Relaxed structures from a DFT study of B at the Σ5 (210)[001] symmetric tilt grain boundary in bcc W

They can include metastable forms and reference structures, such as a clean host or a free molecule. Learned potentials proposed many of the starting structures, and made any amorphous part.

A slab (1 B and 145 W atoms), relaxed in r2SCAN with the first 21 atoms held:
146
Lattice="12.676 0 0 0 7.0861 0 0 0 38.6" pbc="T T F"
W 5.509 6.376 17.733
W 2.324 6.441 17.822
W 8.72 6.402 17.778
W 11.882 6.481 17.849
W 0.792 4.147 18.247
W 3.969 4.187 18.225
W 7.107 4.219 18.223
W 10.26 4.182 18.231
W 5.672 1.766 18.973
W 8.247 1.747 19.135
W 3.168 1.678 19.284
W 10.762 1.746 19.426
W 0.662 1.762 19.589
W 5.533 4.149 20.318
W 2.357 4.187 20.337
W 8.745 4.184 20.334
W 11.898 4.22 20.34
W 4.002 6.439 20.74
W 7.122 6.482 20.714
W 0.82 6.38 20.831
W 10.286 6.406 20.784
W 11.883 4.905 6.502
W 0.784 2.926 7.111
W 10.352 2.89 7.131
B 2.377 4.588 7.114
W 7.111 2.758 7.172
W 3.823 2.9 7.168
W 8.692 0.792 7.742
W 11.86 0.771 7.742
W 2.357 0.777 7.758
W 5.523 0.794 7.756
W 0.778 5.675 8.365
W 3.914 5.681 8.36
W 10.286 5.677 8.353
W 7.103 5.754 8.448
W 5.516 3.58 9.086
W 8.685 3.576 9.101
W 2.349 3.534 9.218
W 11.869 3.559 9.156
W 0.767 1.404 9.83
W 3.949 1.411 9.835
W 7.104 1.429 9.844
W 10.269 1.42 9.826
W 2.362 6.378 10.546
W 5.531 6.385 10.515
W 8.685 6.388 10.52
W 11.85 6.382 10.546
W 7.106 4.263 11.242
W 10.268 4.272 11.25
W 0.762 4.28 11.28
W 3.95 4.27 11.252
W 5.522 2.138 11.945
W 8.696 2.142 11.947
W 2.348 2.133 11.971
W 11.861 2.14 11.969
W 7.113 0.01 12.646
W 0.764 0.021 12.685
W 3.93 0.011 12.658
W 10.284 0.017 12.668
W 2.347 4.985 13.398
W 5.523 4.989 13.371
W 8.696 4.989 13.379
W 11.861 4.987 13.401
W 3.936 2.858 14.047
W 7.111 2.857 14.03
W 0.766 2.859 14.089
W 10.278 2.86 14.065
W 2.341 0.713 14.799
W 5.522 0.712 14.758
W 8.703 0.713 14.774
W 11.863 0.719 14.815
W 3.938 5.699 15.518
W 7.109 5.695 15.501
W 10.28 5.708 15.537
W 0.766 5.72 15.57
W 5.536 3.549 16.15
W 2.369 3.56 16.175
W 8.675 3.56 16.162
W 11.854 3.562 16.183
W 3.955 1.412 16.801
W 7.11 1.398 16.758
W 10.229 1.431 16.882
W 0.778 1.458 16.979
W 5.547 1.457 21.582
W 8.775 1.431 21.678
W 2.374 1.414 21.764
W 11.896 1.402 21.804
W 0.793 3.55 22.413
W 3.957 3.564 22.39
W 7.148 3.56 22.375
W 10.329 3.562 22.403
W 2.391 5.702 23.046
W 5.56 5.719 22.993
W 8.724 5.709 23.025
W 11.895 5.697 23.059
W 7.14 0.72 23.747
W 0.807 0.716 23.808
W 3.986 0.716 23.764
W 10.302 0.714 23.786
W 2.392 2.86 24.518
W 5.559 2.859 24.475
W 8.726 2.859 24.493
W 11.895 2.863 24.534
W 0.806 4.989 25.187
W 3.978 4.987 25.173
W 7.14 4.981 25.154
W 10.308 4.989 25.183
W 2.397 0.017 25.908
W 5.563 0.019 25.875
W 8.717 0.018 25.89
W 11.894 0.017 25.918
W 0.807 2.146 26.627
W 3.98 2.136 26.604
W 7.141 2.141 26.593
W 10.305 2.136 26.611
W 2.388 4.271 27.312
W 5.557 4.269 27.293
W 8.725 4.271 27.3
W 11.9 4.271 27.319
W 0.806 6.385 28.035
W 3.966 6.384 28.03
W 7.14 6.381 27.98
W 10.319 6.384 28.037
W 2.385 1.431 28.741
W 5.556 1.407 28.736
W 8.726 1.408 28.74
W 11.903 1.431 28.747
W 7.142 3.541 29.396
W 3.974 3.551 29.415
W 10.311 3.55 29.419
W 0.805 3.595 29.458
W 2.375 5.715 30.173
W 5.562 5.681 30.165
W 8.722 5.682 30.168
W 11.91 5.714 30.176
W 7.143 0.741 30.816
W 0.804 0.821 30.814
W 3.945 0.768 30.844
W 10.34 0.767 30.852
W 2.449 2.905 31.448
W 11.838 2.905 31.45
W 5.579 2.87 31.482
W 8.705 2.871 31.485
W 7.14 4.799 32.106
W 4.056 4.939 32.058
W 10.23 4.939 32.06

A slab (1 B and 146 W atoms), relaxed in r2SCAN with the first 21 atoms held:
147
Lattice="12.676 0 0 0 7.0861 0 0 0 38.6" pbc="T T F"
W 5.509 6.376 17.733
W 2.324 6.441 17.822
W 8.72 6.402 17.778
W 11.882 6.481 17.849
W 0.792 4.147 18.247
W 3.969 4.187 18.225
W 7.107 4.219 18.223
W 10.26 4.182 18.231
W 5.672 1.766 18.973
W 8.247 1.747 19.135
W 3.168 1.678 19.284
W 10.762 1.746 19.426
W 0.662 1.762 19.589
W 5.533 4.149 20.318
W 2.357 4.187 20.337
W 8.745 4.184 20.334
W 11.898 4.22 20.34
W 4.002 6.439 20.74
W 7.122 6.482 20.714
W 0.82 6.38 20.831
W 10.286 6.406 20.784
W 2.294 4.88 6.488
W 11.943 4.938 6.503
W 0.792 2.861 7.099
W 3.934 2.939 7.086
W 10.339 2.893 7.119
B 5.537 4.59 7.103
W 7.007 2.911 7.158
W 2.37 0.752 7.736
W 5.531 0.8 7.744
W 11.841 0.76 7.712
W 8.696 0.798 7.753
W 0.771 5.684 8.398
W 3.955 5.686 8.367
W 7.09 5.697 8.359
W 10.262 5.708 8.388
W 11.86 3.547 9.148
W 8.686 3.589 9.097
W 2.36 3.549 9.156
W 5.518 3.533 9.203
W 0.769 1.404 9.826
W 3.938 1.408 9.814
W 7.121 1.41 9.823
W 10.267 1.423 9.821
W 5.532 6.376 10.518
W 8.696 6.381 10.529
W 11.85 6.384 10.54
W 2.354 6.381 10.566
W 7.119 4.27 11.248
W 0.766 4.271 11.267
W 3.932 4.273 11.262
W 10.272 4.269 11.251
W 8.698 2.142 11.943
W 2.346 2.136 11.965
W 5.523 2.128 11.953
W 11.863 2.137 11.961
W 7.115 0.009 12.646
W 0.765 0.018 12.688
W 3.929 0.015 12.656
W 10.285 0.016 12.665
W 2.347 4.981 13.399
W 5.523 4.986 13.376
W 8.7 4.987 13.385
W 11.863 4.985 13.396
W 3.936 2.855 14.049
W 7.111 2.859 14.03
W 0.767 2.857 14.087
W 10.28 2.857 14.065
W 2.341 0.713 14.797
W 5.522 0.708 14.761
W 8.703 0.715 14.772
W 11.864 0.718 14.816
W 3.937 5.698 15.518
W 7.111 5.694 15.506
W 10.281 5.708 15.536
W 0.766 5.716 15.569
W 5.537 3.548 16.15
W 2.369 3.558 16.177
W 8.676 3.559 16.163
W 11.854 3.562 16.183
W 3.955 1.411 16.803
W 7.111 1.399 16.758
W 10.23 1.429 16.882
W 0.778 1.455 16.979
W 5.547 1.457 21.583
W 8.775 1.431 21.677
W 2.373 1.414 21.764
W 11.896 1.403 21.804
W 0.793 3.55 22.413
W 3.957 3.563 22.391
W 7.148 3.56 22.375
W 10.329 3.562 22.403
W 2.391 5.702 23.046
W 5.56 5.719 22.993
W 8.724 5.71 23.025
W 11.895 5.697 23.059
W 7.14 0.72 23.747
W 0.807 0.716 23.808
W 3.986 0.716 23.764
W 10.302 0.714 23.786
W 2.392 2.861 24.519
W 5.559 2.859 24.475
W 8.725 2.859 24.493
W 11.895 2.863 24.534
W 0.806 4.989 25.187
W 3.978 4.987 25.173
W 7.14 4.981 25.154
W 10.308 4.989 25.183
W 2.397 0.017 25.908
W 5.563 0.019 25.875
W 8.717 0.018 25.89
W 11.894 0.017 25.918
W 0.806 2.145 26.627
W 3.979 2.136 26.604
W 7.141 2.141 26.594
W 10.305 2.136 26.611
W 2.388 4.271 27.313
W 5.557 4.269 27.294
W 8.725 4.27 27.3
W 11.9 4.271 27.319
W 0.806 6.384 28.035
W 3.966 6.384 28.03
W 7.14 6.381 27.98
W 10.319 6.384 28.038
W 2.385 1.431 28.742
W 5.556 1.407 28.736
W 8.726 1.408 28.74
W 11.903 1.431 28.747
W 7.142 3.541 29.397
W 3.974 3.551 29.415
W 10.311 3.55 29.419
W 0.805 3.595 29.458
W 2.375 5.714 30.173
W 5.562 5.681 30.165
W 8.722 5.682 30.168
W 11.91 5.714 30.176
W 7.143 0.741 30.816
W 0.804 0.821 30.814
W 3.944 0.768 30.845
W 10.34 0.767 30.852
W 2.448 2.905 31.448
W 5.578 2.87 31.482
W 8.705 2.871 31.485
W 11.838 2.905 31.45
W 7.14 4.799 32.106
W 4.056 4.939 32.058
W 10.23 4.939 32.06

A slab (1 B and 145 W atoms), relaxed in r2SCAN with the first 21 atoms held:
146
Lattice="12.676 0 0 0 7.0861 0 0 0 38.6" pbc="T T F"
W 5.509 6.376 17.733
W 2.324 6.441 17.822
W 8.72 6.402 17.778
W 11.882 6.481 17.849
W 0.792 4.147 18.247
W 3.969 4.187 18.225
W 7.107 4.219 18.223
W 10.26 4.182 18.231
W 5.672 1.766 18.973
W 8.247 1.747 19.135
W 3.168 1.678 19.284
W 10.762 1.746 19.426
W 0.662 1.762 19.589
W 5.533 4.149 20.318
W 2.357 4.187 20.337
W 8.745 4.184 20.334
W 11.898 4.22 20.34
W 4.002 6.439 20.74
W 7.122 6.482 20.714
W 0.82 6.38 20.831
W 10.286 6.406 20.784
W 2.295 4.881 6.488
W 11.942 4.937 6.502
W 0.792 2.862 7.098
W 3.934 2.939 7.086
W 10.339 2.894 7.119
B 5.538 4.591 7.103
W 7.007 2.912 7.158
W 2.37 0.752 7.736
W 5.531 0.801 7.744
W 11.842 0.761 7.713
W 8.696 0.799 7.753
W 0.771 5.684 8.398
W 3.956 5.686 8.367
W 7.09 5.698 8.359
W 10.262 5.709 8.387
W 11.861 3.547 9.148
W 8.686 3.59 9.097
W 2.36 3.549 9.156
W 5.519 3.534 9.203
W 0.77 1.404 9.826
W 3.938 1.408 9.814
W 7.121 1.411 9.823
W 10.267 1.424 9.821
W 5.532 6.376 10.518
W 8.696 6.382 10.529
W 11.85 6.384 10.54
W 2.355 6.381 10.566
W 7.119 4.27 11.248
W 0.766 4.272 11.267
W 3.932 4.274 11.262
W 10.272 4.269 11.251
W 8.699 2.143 11.943
W 2.346 2.137 11.965
W 5.523 2.128 11.953
W 11.864 2.137 11.961
W 7.115 0.009 12.646
W 0.765 0.018 12.688
W 3.93 0.015 12.656
W 10.285 0.016 12.665
W 2.347 4.981 13.399
W 5.523 4.986 13.375
W 8.7 4.987 13.385
W 11.863 4.985 13.396
W 3.936 2.856 14.049
W 7.111 2.859 14.03
W 0.767 2.858 14.086
W 10.28 2.857 14.065
W 2.341 0.713 14.797
W 5.522 0.709 14.761
W 8.703 0.715 14.772
W 11.864 0.718 14.816
W 3.937 5.699 15.517
W 7.111 5.695 15.505
W 10.281 5.708 15.535
W 0.766 5.716 15.569
W 5.537 3.548 16.15
W 2.369 3.558 16.177
W 8.676 3.559 16.163
W 11.854 3.562 16.183
W 3.956 1.411 16.803
W 7.111 1.4 16.758
W 10.23 1.43 16.882
W 0.778 1.455 16.978
W 5.546 1.459 21.585
W 8.774 1.433 21.68
W 2.374 1.414 21.764
W 11.896 1.402 21.803
W 0.793 3.549 22.411
W 3.958 3.567 22.394
W 7.148 3.561 22.375
W 10.328 3.565 22.405
W 2.391 5.702 23.047
W 5.561 5.72 22.995
W 8.723 5.712 23.026
W 11.894 5.698 23.061
W 0.807 0.715 23.809
W 3.987 0.716 23.762
W 7.14 0.723 23.75
W 10.302 0.713 23.784
W 2.392 2.86 24.519
W 5.56 2.862 24.477
W 8.725 2.862 24.495
W 11.895 2.863 24.534
W 0.806 4.987 25.182
W 3.978 4.992 25.18
W 7.14 4.985 25.153
W 10.307 4.994 25.19
W 2.397 0.015 25.909
W 5.564 0.02 25.879
W 8.716 0.019 25.894
W 11.895 0.015 25.918
W 0.807 2.147 26.62
W 3.979 2.131 26.597
W 7.141 2.149 26.601
W 10.306 2.131 26.604
W 2.392 4.272 27.313
W 5.561 4.272 27.297
W 8.722 4.273 27.303
W 11.896 4.272 27.32
W 0.806 6.386 28.015
W 7.141 6.384 27.996
W 3.978 6.388 28.05
W 10.307 6.388 28.058
W 2.388 1.423 28.738
W 5.564 1.423 28.727
W 8.718 1.423 28.731
W 11.9 1.423 28.743
W 0.806 3.587 29.443
W 3.977 3.552 29.398
W 7.143 3.588 29.429
W 10.309 3.551 29.403
W 2.396 5.695 30.184
W 5.557 5.693 30.178
W 8.729 5.693 30.181
W 11.891 5.695 30.188
W 0.805 0.775 30.805
W 3.975 0.816 30.85
W 7.143 0.772 30.788
W 10.311 0.815 30.856
W 2.41 2.868 31.441
W 5.546 2.866 31.436
W 8.74 2.865 31.439
W 11.878 2.868 31.443
W 3.98 4.885 32.028
W 10.307 4.884 32.031

A slab (1 B and 145 W atoms), relaxed in r2SCAN with the first 21 atoms held:
146
Lattice="12.676 0 0 0 7.0861 0 0 0 38.6" pbc="T T F"
W 5.509 6.376 17.733
W 2.324 6.441 17.822
W 8.72 6.402 17.778
W 11.882 6.481 17.849
W 0.792 4.147 18.247
W 3.969 4.187 18.225
W 7.107 4.219 18.223
W 10.26 4.182 18.231
W 5.672 1.766 18.973
W 8.247 1.747 19.135
W 3.168 1.678 19.284
W 10.762 1.746 19.426
W 0.662 1.762 19.589
W 5.533 4.149 20.318
W 2.357 4.187 20.337
W 8.745 4.184 20.334
W 11.898 4.22 20.34
W 4.002 6.439 20.74
W 7.122 6.482 20.714
W 0.82 6.38 20.831
W 10.286 6.406 20.784
W 2.315 4.889 6.498
W 11.898 4.889 6.5
W 0.768 2.865 7.105
W 3.87 2.883 7.124
W 10.345 2.883 7.126
W 7.111 2.753 7.167
W 2.369 0.748 7.742
W 5.526 0.805 7.742
W 8.691 0.804 7.744
W 11.845 0.75 7.747
W 0.769 5.675 8.386
W 3.94 5.684 8.373
W 10.276 5.683 8.377
W 7.108 5.754 8.457
W 5.527 3.578 9.098
W 8.689 3.576 9.102
W 2.354 3.546 9.159
W 11.86 3.547 9.162
W 0.769 1.4 9.837
W 3.947 1.422 9.826
W 7.109 1.432 9.847
W 10.268 1.423 9.831
W 5.531 6.385 10.514
W 8.686 6.384 10.518
W 2.364 6.38 10.551
W 11.849 6.38 10.556
W 3.946 4.267 11.245
W 0.768 4.273 11.271
W 7.109 4.262 11.251
W 10.27 4.268 11.254
W 5.521 2.139 11.944
W 8.697 2.14 11.949
W 2.348 2.136 11.966
W 11.865 2.138 11.97
W 7.112 0.01 12.647
W 0.766 0.018 12.689
W 3.929 0.014 12.656
W 10.286 0.016 12.669
W 2.349 4.983 13.395
W 5.522 4.988 13.37
W 8.697 4.989 13.38
W 11.864 4.984 13.402
W 3.935 2.858 14.046
W 7.109 2.859 14.032
W 0.768 2.858 14.088
W 10.279 2.859 14.067
W 2.342 0.714 14.797
W 5.521 0.712 14.758
W 8.703 0.714 14.775
W 11.864 0.719 14.816
W 3.937 5.699 15.517
W 7.11 5.695 15.503
W 10.28 5.708 15.538
W 0.767 5.717 15.569
W 5.536 3.55 16.15
W 2.37 3.559 16.175
W 8.675 3.561 16.162
W 11.854 3.561 16.184
W 3.955 1.411 16.802
W 7.11 1.399 16.758
W 10.23 1.431 16.883
W 0.779 1.456 16.979
W 5.547 1.458 21.583
W 8.775 1.43 21.678
W 2.374 1.414 21.764
W 11.896 1.4 21.803
W 0.793 3.549 22.413
W 3.957 3.563 22.389
W 7.147 3.56 22.377
W 10.329 3.561 22.402
W 2.391 5.701 23.045
W 5.561 5.719 22.993
W 8.724 5.708 23.025
W 11.894 5.696 23.062
W 7.14 0.719 23.747
W 0.806 0.714 23.808
W 3.986 0.715 23.763
W 10.302 0.712 23.787
W 2.39 2.859 24.518
W 5.56 2.859 24.474
W 8.727 2.858 24.494
W 11.894 2.859 24.536
W 0.803 4.988 25.188
W 3.978 4.987 25.168
W 7.141 4.983 25.156
W 10.308 4.988 25.184
W 2.395 0.012 25.907
W 5.562 0.02 25.879
W 8.718 0.019 25.889
W 11.893 0.014 25.921
W 0.805 2.143 26.626
W 3.976 2.131 26.599
W 7.144 2.14 26.593
W 10.306 2.137 26.614
W 2.382 4.272 27.309
W 5.561 4.274 27.286
W 8.724 4.274 27.303
W 11.902 4.27 27.327
W 0.805 6.384 28.038
W 3.966 6.377 28.033
W 7.135 6.383 27.991
W 10.32 6.386 28.035
W 2.38 1.412 28.734
W 5.556 1.41 28.739
W 8.722 1.406 28.74
W 11.907 1.425 28.752
W 3.979 3.537 29.354
W 10.31 3.547 29.423
W 7.134 3.552 29.404
W 0.812 3.591 29.47
W 2.407 5.699 30.2
W 5.54 5.687 30.189
W 8.721 5.687 30.167
W 11.909 5.711 30.182
W 0.8 0.801 30.813
W 3.966 0.801 30.81
W 7.126 0.756 30.822
W 10.328 0.758 30.863
W 2.493 2.914 31.401
W 11.832 2.897 31.448
W 5.56 2.94 31.472
W 8.7 2.865 31.468
B 3.962 4.595 31.455
W 7.192 4.88 32.074
W 10.227 4.942 32.064

A slab (1 B and 146 W atoms), relaxed in r2SCAN with the first 21 atoms held:
147
Lattice="12.676 0 0 0 7.0861 0 0 0 38.6" pbc="T T F"
W 5.509 6.376 17.733
W 2.324 6.441 17.822
W 8.72 6.402 17.778
W 11.882 6.481 17.849
W 0.792 4.147 18.247
W 3.969 4.187 18.225
W 7.107 4.219 18.223
W 10.26 4.182 18.231
W 5.672 1.766 18.973
W 8.247 1.747 19.135
W 3.168 1.678 19.284
W 10.762 1.746 19.426
W 0.662 1.762 19.589
W 5.533 4.149 20.318
W 2.357 4.187 20.337
W 8.745 4.184 20.334
W 11.898 4.22 20.34
W 4.002 6.439 20.74
W 7.122 6.482 20.714
W 0.82 6.38 20.831
W 10.286 6.406 20.784
W 2.315 4.892 6.498
W 11.898 4.893 6.5
W 0.769 2.869 7.105
W 3.87 2.887 7.124
W 10.345 2.887 7.126
W 7.111 2.757 7.167
W 2.369 0.752 7.742
W 5.526 0.809 7.741
W 8.691 0.808 7.744
W 11.845 0.754 7.747
W 0.769 5.679 8.386
W 3.94 5.688 8.373
W 10.276 5.687 8.377
W 7.108 5.758 8.457
W 5.527 3.581 9.098
W 8.69 3.58 9.102
W 2.354 3.549 9.159
W 11.861 3.55 9.162
W 0.769 1.403 9.837
W 3.948 1.426 9.826
W 7.109 1.435 9.847
W 10.268 1.426 9.831
W 5.532 6.388 10.514
W 8.686 6.387 10.518
W 2.364 6.383 10.551
W 11.849 6.383 10.556
W 3.946 4.27 11.245
W 0.768 4.276 11.271
W 7.109 4.265 11.251
W 10.27 4.27 11.254
W 5.522 2.142 11.944
W 8.697 2.143 11.949
W 2.348 2.139 11.966
W 11.865 2.141 11.97
W 7.112 0.013 12.647
W 0.766 0.021 12.689
W 3.929 0.016 12.656
W 10.286 0.018 12.669
W 2.349 4.986 13.395
W 5.522 4.99 13.371
W 8.697 4.991 13.38
W 11.864 4.986 13.402
W 3.936 2.86 14.046
W 7.109 2.861 14.032
W 0.768 2.86 14.088
W 10.279 2.861 14.067
W 2.342 0.715 14.797
W 5.521 0.714 14.758
W 8.703 0.716 14.775
W 11.864 0.72 14.816
W 3.937 5.7 15.517
W 7.11 5.697 15.503
W 10.28 5.71 15.538
W 0.767 5.719 15.569
W 5.536 3.551 16.15
W 2.37 3.561 16.175
W 8.675 3.563 16.162
W 11.854 3.562 16.184
W 3.955 1.412 16.801
W 7.11 1.401 16.758
W 10.229 1.431 16.883
W 0.779 1.457 16.979
W 5.548 1.455 21.583
W 8.774 1.43 21.678
W 2.374 1.413 21.763
W 11.895 1.402 21.803
W 0.793 3.549 22.413
W 3.959 3.561 22.389
W 7.148 3.56 22.376
W 10.328 3.561 22.401
W 2.392 5.701 23.044
W 5.561 5.717 22.993
W 8.723 5.708 23.025
W 11.894 5.696 23.057
W 7.14 0.72 23.748
W 0.807 0.712 23.803
W 3.987 0.716 23.765
W 10.301 0.714 23.786
W 2.393 2.859 24.517
W 5.56 2.858 24.477
W 8.724 2.857 24.495
W 11.894 2.861 24.532
W 0.806 4.987 25.185
W 3.981 4.985 25.17
W 7.14 4.982 25.16
W 10.305 4.988 25.18
W 2.4 0.018 25.907
W 5.563 0.018 25.878
W 8.717 0.018 25.892
W 11.891 0.018 25.917
W 0.807 2.136 26.615
W 3.983 2.138 26.605
W 7.141 2.141 26.603
W 10.302 2.138 26.612
W 2.398 4.275 27.307
W 5.559 4.269 27.302
W 8.724 4.27 27.308
W 11.89 4.275 27.314
W 0.806 6.38 28.03
W 3.976 6.385 28.018
W 7.14 6.384 27.996
W 10.31 6.386 28.025
W 5.557 1.408 28.746
W 2.394 1.42 28.755
W 8.726 1.408 28.751
W 11.894 1.42 28.759
W 0.806 3.546 29.367
W 7.142 3.54 29.405
W 3.966 3.554 29.42
W 10.319 3.553 29.424
W 2.361 5.699 30.191
W 5.557 5.689 30.174
W 8.727 5.69 30.175
W 11.926 5.699 30.195
W 7.144 0.749 30.838
W 0.804 0.811 30.819
W 3.942 0.758 30.85
W 10.345 0.758 30.858
W 2.365 2.942 31.485
W 5.55 2.878 31.488
W 8.734 2.878 31.491
W 11.922 2.943 31.487
B 0.806 4.585 31.483
W 7.141 4.815 32.088
W 4.061 4.936 32.073
W 10.224 4.939 32.074

A slab (146 W atoms), relaxed in r2SCAN with the first 21 atoms held:
146
Lattice="12.676 0 0 0 7.0861 0 0 0 38.6" pbc="T T F"
W 5.509 6.376 17.733
W 2.324 6.441 17.822
W 8.72 6.402 17.778
W 11.882 6.481 17.849
W 0.792 4.147 18.247
W 3.969 4.187 18.225
W 7.107 4.219 18.223
W 10.26 4.182 18.231
W 5.672 1.766 18.973
W 8.247 1.747 19.135
W 3.168 1.678 19.284
W 10.762 1.746 19.426
W 0.662 1.762 19.589
W 5.533 4.149 20.318
W 2.357 4.187 20.337
W 8.745 4.184 20.334
W 11.898 4.22 20.34
W 4.002 6.439 20.74
W 7.122 6.482 20.714
W 0.82 6.38 20.831
W 10.286 6.406 20.784
W 2.313 4.885 6.499
W 11.899 4.884 6.5
W 0.768 2.86 7.106
W 3.87 2.879 7.124
W 10.344 2.879 7.127
W 7.109 2.749 7.167
W 2.369 0.744 7.743
W 11.844 0.746 7.748
W 5.526 0.801 7.742
W 8.69 0.801 7.744
W 0.768 5.671 8.387
W 3.939 5.681 8.374
W 10.275 5.68 8.378
W 7.108 5.75 8.457
W 5.526 3.574 9.098
W 8.689 3.573 9.102
W 2.353 3.542 9.159
W 11.86 3.543 9.162
W 0.768 1.396 9.838
W 3.947 1.419 9.827
W 7.109 1.429 9.847
W 10.268 1.419 9.832
W 5.531 6.381 10.514
W 8.685 6.381 10.518
W 2.364 6.376 10.551
W 11.849 6.377 10.557
W 3.945 4.264 11.246
W 0.768 4.27 11.272
W 7.109 4.259 11.251
W 10.269 4.264 11.255
W 5.521 2.136 11.944
W 8.697 2.137 11.95
W 2.347 2.133 11.966
W 11.865 2.135 11.971
W 7.111 0.008 12.648
W 0.765 0.016 12.69
W 3.929 0.011 12.656
W 10.286 0.013 12.67
W 2.348 4.981 13.395
W 5.521 4.986 13.371
W 8.696 4.987 13.38
W 11.864 4.982 13.403
W 3.935 2.856 14.046
W 7.109 2.857 14.032
W 0.768 2.856 14.088
W 10.279 2.857 14.067
W 2.342 0.712 14.797
W 5.521 0.71 14.759
W 8.702 0.712 14.775
W 11.864 0.717 14.816
W 3.937 5.697 15.517
W 7.109 5.694 15.503
W 10.28 5.707 15.538
W 0.767 5.716 15.569
W 5.536 3.549 16.15
W 2.37 3.558 16.175
W 8.675 3.56 16.162
W 11.854 3.56 16.184
W 3.955 1.411 16.802
W 7.11 1.399 16.758
W 10.23 1.43 16.883
W 0.779 1.455 16.979
W 5.547 1.456 21.582
W 8.775 1.431 21.677
W 2.374 1.413 21.764
W 11.896 1.402 21.804
W 0.793 3.55 22.413
W 3.957 3.563 22.39
W 7.148 3.559 22.375
W 10.329 3.562 22.403
W 2.391 5.701 23.046
W 5.56 5.718 22.993
W 8.724 5.709 23.025
W 11.895 5.697 23.059
W 7.14 0.719 23.747
W 0.807 0.715 23.808
W 3.986 0.715 23.764
W 10.302 0.713 23.786
W 2.392 2.859 24.518
W 5.56 2.858 24.475
W 8.726 2.858 24.493
W 11.895 2.862 24.534
W 0.806 4.987 25.187
W 3.978 4.986 25.173
W 7.14 4.98 25.154
W 10.308 4.988 25.183
W 2.397 0.015 25.908
W 5.563 0.017 25.875
W 8.717 0.017 25.89
W 11.894 0.015 25.918
W 0.807 2.144 26.627
W 3.98 2.134 26.604
W 7.141 2.139 26.594
W 10.305 2.134 26.611
W 2.388 4.269 27.312
W 5.557 4.267 27.293
W 8.726 4.269 27.3
W 11.9 4.269 27.319
W 0.806 6.382 28.035
W 3.965 6.381 28.03
W 7.14 6.379 27.98
W 10.32 6.382 28.037
W 2.384 1.428 28.741
W 5.556 1.404 28.736
W 8.727 1.405 28.74
W 11.903 1.429 28.747
W 3.974 3.548 29.415
W 7.142 3.538 29.396
W 10.311 3.547 29.419
W 0.805 3.592 29.458
W 2.375 5.712 30.173
W 5.562 5.678 30.165
W 8.723 5.679 30.168
W 11.91 5.711 30.176
W 7.143 0.738 30.816
W 0.804 0.817 30.814
W 3.945 0.765 30.844
W 10.34 0.764 30.852
W 2.448 2.902 31.448
W 11.839 2.902 31.45
W 5.578 2.866 31.481
W 8.706 2.868 31.485
W 7.14 4.795 32.105
W 4.056 4.935 32.058
W 10.232 4.935 32.06
